Relaxed crystal structures

Y2Zn2Te (P-6m2), relaxed in r2SCAN+rVV10:
{"group": "P-6m2", "cell": {"a": 4.239, "c": 7.733}, "sites": [["Y", "2g", 0, 0, 0.2413], ["Zn", "1c", "1/3", "2/3", 0], ["Zn", "1e", "2/3", "1/3", 0], ["Te", "1d", "1/3", "2/3", 0.5]]}

Th2Zn2Te (R-3m), relaxed in r2SCAN+rVV10:
{"group": "R-3m", "cell": {"a": 4.314, "c": 23.904}, "sites": [["Th", "6c", 0, 0, 0.4188], ["Zn", "6c", 0, 0, 0.1731], ["Te", "3a", 0, 0, 0]]}

Ac2Zn2Te (R-3m), relaxed in r2SCAN+rVV10:
{"group": "R-3m", "cell": {"a": 4.541, "c": 25.403}, "sites": [["Ac", "6c", 0, 0, 0.4195], ["Zn", "6c", 0, 0, 0.1669], ["Te", "3a", 0, 0, 0]]}

Ta2S3 (P21/m), relaxed in r2SCAN+rVV10:
{"group": "P2_1/m", "cell": {"a": 6.193, "b": 3.293, "c": 8.816, "beta": 102.7}, "sites": [["Ta", "2e", 0.1186, 0.25, 0.1374], ["Ta", "2e", 0.3137, 0.25, 0.5073], ["S", "2e", 0.9677, 0.25, 0.6558], ["S", "2e", 0.5202, 0.25, 0.2989], ["S", "2e", 0.7338, 0.25, 0.0156]]}

La2Ni2Te (P-6m2), relaxed in r2SCAN+rVV10:
{"group": "P-6m2", "cell": {"a": 4.153, "c": 8.343}, "sites": [["La", "2g", 0, 0, 0.2272], ["Ni", "1c", "1/3", "2/3", 0], ["Ni", "1e", "2/3", "1/3", 0], ["Te", "1d", "1/3", "2/3", 0.5]]}
